Relaxed surfaces of AlCrV (I4mm)

Miller indices refer to the conventional cell with roughly a = 3.0 Å, c = 8.7 Å. A slab's termination, or an adsorbate's site, needn't be the most stable one. Unless it was free, the lattice is the bulk crystal's, which may come from another functional.

A (001) slab (4 Al, 4 Cr and 4 V atoms, net moment 0.3 μB), relaxed in r2SCAN with the first 6 atoms held:
12
Lattice="3.1251 0 0 0 3.1251 0 0 0 30.1864" pbc="T T F"
V 1.563 1.563 11.579
Cr 0 0 12.8
Al 1.563 1.563 14.308
V 0 0 15.878
Cr 1.563 1.563 17.099
Al 0 0 18.607
V 0 0 7.239
Cr 1.563 1.563 8.486
Al 0 0 10
V 1.563 1.563 20.15
Cr 0 0 21.427
Al 1.563 1.563 22.82

A (110) slab (7 Al, 7 Cr and 7 V atoms, net moment 4 μB), relaxed in r2SCAN:
21
Lattice="4.4196 0 0 -2.2098 4.2991 0 0 0 27.8188" pbc="T T F"
Al 0 0.015 7.181
V 2.21 1.563 7.21
Cr 0 2.841 7.358
Al 2.21 0.009 9.507
V 0 1.534 9.482
Cr 2.21 2.753 9.47
V 2.21 1.552 11.706
Cr 0 2.766 11.702
Al 2.21 4.281 11.691
V 0 1.55 13.909
Cr 2.21 2.771 13.909
Al 0 4.28 13.909
V 2.21 1.552 16.113
Cr 0 2.766 16.117
Al 2.21 4.281 16.128
Al 2.21 0.009 18.312
V 0 1.534 18.337
Cr 2.21 2.753 18.349
Cr 0 2.841 20.461
Al 0 0.015 20.638
V 2.21 1.563 20.609

A (001) slab (4 Al, 4 Cr and 4 V atoms, net moment 1.4 μB), relaxed in r2SCAN with the first 6 atoms held:
12
Lattice="3.1251 0 0 0 3.1251 0 0 0 30.2479" pbc="T T F"
Al 1.563 1.563 11.579
V 0 0 13.149
Cr 1.563 1.563 14.37
Al 0 0 15.878
V 1.563 1.563 17.448
Cr 0 0 18.669
Al 0 0 7.35
V 1.563 1.563 8.797
Cr 0 0 10.091
Al 1.563 1.563 20.153
V 0 0 21.678
Cr 1.563 1.563 22.92

A (103) slab (8 Al, 8 Cr and 8 V atoms, net moment 0.6 μB), relaxed in r2SCAN with the first 12 atoms held:
24
Lattice="3.1251 0 0 -1.5626 6.3605 0 0 0 29.5022" pbc="T T F"
Cr 1.563 3.634 11.505
Al 0 5.805 11.56
V 0 1.657 11.661
Cr 1.563 1.331 13.617
Al 0 3.502 13.672
V 1.563 5.715 13.773
Cr 0 5.388 15.729
Al 0 1.199 15.785
V 1.563 3.412 15.885
Cr 0 3.085 17.841
Al 1.563 5.256 17.897
V 1.563 1.108 17.998
Al 1.562 4.106 7.245
Cr 0 2.026 7.427
V -0.001 6.358 7.423
Cr 1.562 5.948 9.35
Al 1.562 1.733 9.506
V 0 3.948 9.504
Cr 0 0.784 19.951
Al 1.563 2.926 20.03
V 0 5.126 20.104
Cr 1.563 4.778 21.978
Al 1.563 0.623 22.144
V 0 2.79 22.254

A (105) slab (8 Al, 8 Cr and 8 V atoms, net moment 0.9 μB), relaxed in r2SCAN with the first 9 atoms held:
24
Lattice="3.1251 0 0 -1.5626 8.9175 0 0 0 25.9907" pbc="T T F"
Al 0 1.403 11.178
V 1.563 3.529 11.8
Cr 0 5.486 12.116
Al 1.563 7.582 12.684
V 1.563 0.791 13.306
Cr 0 2.748 13.623
Al 1.563 4.844 14.191
V 0 6.97 14.813
Cr 0 0.01 15.129
V 0 2.726 7.306
Cr 1.563 4.745 7.671
Al 0 6.807 8.137
V 0 0.105 8.717
Cr 1.563 2.068 9.115
Al 0 4.128 9.709
V 1.563 6.256 10.275
Cr 0 8.237 10.546
Al 1.563 2.063 15.732
V 0 4.193 16.261
Cr 1.563 6.237 16.612
Al 0 8.259 17.278
V 0 1.481 17.891
Cr 1.563 3.474 18.026
Al 0 5.573 18.578
